Relaxed crystal structures

MoSiN4 (R3m), relaxed in r2SCAN:
{"group": "R3m", "cell": {"a": 2.867, "c": 21.708}, "sites": [["Si", "3a", 0, 0, 0], ["Mo", "3a", 0, 0, 0.1669], ["N", "3a", 0, 0, 0.3775], ["N", "3a", 0, 0, 0.4428], ["N", "3a", 0, 0, 0.5575], ["N", "3a", 0, 0, 0.6228]]}

GeMoN4 (R3m), relaxed in r2SCAN:
{"group": "R3m", "cell": {"a": 2.965, "c": 21.914}, "sites": [["Ge", "3a", 0, 0, 0], ["Mo", "3a", 0, 0, 0.167], ["N", "3a", 0, 0, 0.3807], ["N", "3a", 0, 0, 0.4445], ["N", "3a", 0, 0, 0.5559], ["N", "3a", 0, 0, 0.6198]]}

MoSiP4 (R3m), relaxed in r2SCAN:
{"group": "R3m", "cell": {"a": 3.498, "c": 28.467}, "sites": [["Si", "3a", 0, 0, 0], ["Mo", "3a", 0, 0, 0.1669], ["P", "3a", 0, 0, 0.3761], ["P", "3a", 0, 0, 0.4513], ["P", "3a", 0, 0, 0.549], ["P", "3a", 0, 0, 0.6243]]}

MoNiAl4 (F222), relaxed in r2SCAN:
{"group": "F222", "cell": {"a": 8.02, "b": 4.807, "c": 8.794}, "sites": [["Mo", "4a", 0, 0, 0], ["Ni", "4c", 0.25, 0.25, 0.25], ["Al", "8e", 0.3301, 0, 0], ["Al", "8j", 0.5746, 0.25, 0.25]]}

MoSiN4 (P-6m2), relaxed in r2SCAN:
{"group": "P-6m2", "cell": {"a": 2.845, "c": 7.424}, "sites": [["Mo", "1c", "1/3", "2/3", 0], ["Si", "1f", "2/3", "1/3", 0.5], ["N", "2g", 0, 0, 0.1691], ["N", "2g", 0, 0, 0.356]]}
